Relaxed surfaces of WSe (P63/m)

Miller indices refer to the conventional cell with roughly a = 8.6 Å, c = 4.4 Å. A slab's termination, or an adsorbate's site, needn't be the most stable one. Unless it was free, the lattice is the bulk crystal's, which may come from another functional.

A (12-30) slab (24 Se and 24 W atoms), relaxed in r2SCAN:
48
Lattice="4.4091 0 0 0 23.2992 0 0 0 29.4623" pbc="T T F"
Se 3.307 16.984 7.384
Se 1.102 14.193 8.627
W 1.102 16.825 8.868
Se 1.102 19.456 9.183
W 3.307 15.403 9.501
W 3.307 18.093 9.781
Se 3.307 1.961 10.29
W 1.102 15.235 11.053
W 1.102 17.934 11.339
Se 1.102 22.48 11.555
Se 3.307 13.877 11.667
W 1.102 1.82 11.774
W 3.307 16.497 11.98
Se 1.102 4.45 12.073
Se 3.307 19.135 12.213
W 3.307 0.393 12.418
W 3.307 3.087 12.68
Se 3.307 10.295 13.096
Se 1.102 16.348 13.456
W 1.102 0.232 13.977
W 1.102 2.931 14.234
Se 1.102 7.511 14.361
W 1.102 10.151 14.575
Se 3.307 22.173 14.589
W 3.307 1.499 14.887
Se 1.102 12.776 14.873
Se 3.307 4.138 15.102
W 3.307 8.719 15.228
W 3.307 11.418 15.485
Se 3.307 18.601 16.006
Se 1.102 1.354 16.366
W 1.102 8.563 16.783
W 1.102 11.257 17.044
Se 1.102 15.814 17.25
Se 3.307 7.199 17.39
W 1.102 18.451 17.482
W 3.307 9.83 17.688
Se 1.102 21.072 17.795
Se 3.307 12.469 17.908
W 3.307 17.015 18.123
W 3.307 19.714 18.409
Se 1.102 9.689 19.172
W 1.102 16.856 19.681
W 1.102 19.546 19.961
Se 3.307 15.493 20.28
W 3.307 18.124 20.594
Se 3.307 20.756 20.836
Se 1.102 17.965 22.078

A (21-30) slab (24 Se and 24 W atoms), relaxed in r2SCAN:
48
Lattice="4.4091 0 0 0 23.2992 0 0 0 28.8038" pbc="T T F"
Se 3.307 16.367 7.381
Se 1.102 13.315 7.524
W 1.102 15.68 8.706
W 3.307 14.125 8.779
W 3.307 16.528 10.018
Se 1.102 18.016 9.956
Se 3.307 11.916 10.242
W 1.102 13.404 10.164
Se 3.307 8.079 10.283
Se 1.102 5.023 10.426
W 1.102 15.813 11.411
W 3.307 14.242 11.486
W 1.102 7.387 11.605
W 3.307 5.827 11.678
Se 3.307 16.615 12.661
Se 1.102 13.566 12.807
W 3.307 8.229 12.919
Se 1.102 9.715 12.858
Se 3.307 3.611 13.132
W 1.102 5.103 13.068
Se 3.307 23.043 13.098
Se 1.102 19.986 13.245
W 1.102 7.5 14.311
W 3.307 5.934 14.383
W 1.102 22.358 14.421
W 3.307 20.792 14.492
Se 3.307 8.306 15.559
Se 1.102 1.381 15.672
Se 1.102 5.248 15.706
W 3.307 23.189 15.736
Se 3.307 18.576 15.946
W 1.102 20.063 15.885
Se 3.307 14.726 15.996
Se 1.102 11.677 16.143
W 1.102 22.465 17.126
W 3.307 20.905 17.199
W 1.102 14.05 17.317
W 3.307 12.479 17.393
Se 3.307 23.269 18.378
Se 1.102 20.213 18.521
W 3.307 14.888 18.64
Se 1.102 16.376 18.562
Se 3.307 10.276 18.848
W 1.102 11.764 18.786
W 1.102 14.167 20.025
W 3.307 12.612 20.098
Se 3.307 14.976 21.28
Se 1.102 11.925 21.423

A (13-40) slab (30 Se and 30 W atoms), relaxed in r2SCAN:
60
Lattice="4.4091 0 0 0 31.7515 0 0 0 29.3054" pbc="T T F"
Se 3.307 25.724 7.379
Se 1.102 23.053 8.861
W 1.102 25.696 8.87
Se 1.102 28.344 8.952
Se 3.307 2.487 9.527
W 3.307 24.334 9.626
W 3.307 27.039 9.669
W 1.102 2.473 11.018
Se 1.102 31.577 11.023
Se 1.102 5.119 11.091
W 1.102 24.304 11.187
W 1.102 27.018 11.234
Se 3.307 11.012 11.607
W 3.307 1.105 11.78
W 3.307 3.812 11.812
Se 3.307 23.005 11.917
W 3.307 25.643 11.999
Se 3.307 28.29 11.999
Se 1.102 8.36 13.112
W 1.102 11.009 13.091
Se 1.102 13.657 13.146
W 1.102 1.077 13.347
W 1.102 3.788 13.373
Se 1.102 25.624 13.482
Se 3.307 19.583 13.674
W 3.307 9.641 13.868
W 3.307 12.357 13.879
W 3.307 2.417 14.146
Se 3.307 5.065 14.136
Se 3.307 31.527 14.072
Se 1.102 16.917 15.17
W 1.102 19.565 15.16
Se 1.102 22.206 15.233
W 1.102 9.625 15.427
W 1.102 12.341 15.438
Se 1.102 2.399 15.631
Se 3.307 28.109 15.823
W 3.307 18.194 15.932
W 3.307 20.905 15.959
Se 3.307 8.325 16.16
W 3.307 10.973 16.214
Se 3.307 13.622 16.194
Se 1.102 25.443 17.307
W 1.102 28.09 17.306
Se 1.102 30.728 17.388
W 1.102 18.169 17.494
W 1.102 20.876 17.525
Se 1.102 10.97 17.699
W 3.307 26.715 18.071
W 3.307 29.429 18.118
Se 3.307 16.863 18.215
W 3.307 19.509 18.288
Se 3.307 22.156 18.283
W 1.102 26.694 19.637
W 1.102 29.399 19.68
Se 1.102 19.494 19.778
Se 3.307 25.389 20.353
W 3.307 28.037 20.435
Se 3.307 30.68 20.444
Se 1.102 28.01 21.927

A (11-20) slab (18 Se and 18 W atoms), relaxed in r2SCAN:
36
Lattice="4.4091 0 0 0 15.2529 0 0 0 29.3972" pbc="T T F"
Se 3.307 8.506 7.39
Se 1.102 5.534 8.093
W 1.102 8.075 8.818
W 3.307 6.56 9.176
Se 1.102 10.602 9.615
W 3.307 9.152 9.95
W 1.102 6.107 10.671
Se 3.307 4.66 11.022
W 1.102 8.707 11.452
Se 3.307 0.879 11.771
W 3.307 7.177 11.816
Se 3.307 9.725 12.533
Se 1.102 13.158 12.487
W 1.102 0.454 13.199
Se 1.102 6.756 13.238
W 3.307 14.183 13.565
Se 1.102 2.975 13.992
W 3.307 1.524 14.331
W 1.102 13.729 15.066
Se 3.307 12.278 15.406
W 1.102 1.07 15.832
Se 3.307 8.497 16.159
W 3.307 14.799 16.198
Se 3.307 2.095 16.91
Se 1.102 5.528 16.864
W 1.102 8.076 17.581
Se 1.102 14.374 17.626
W 3.307 6.546 17.945
Se 1.102 10.593 18.375
W 3.307 9.146 18.726
W 1.102 6.101 19.447
Se 3.307 4.651 19.783
W 1.102 8.693 20.221
W 3.307 7.178 20.579
Se 3.307 9.719 21.304
Se 1.102 6.747 22.007
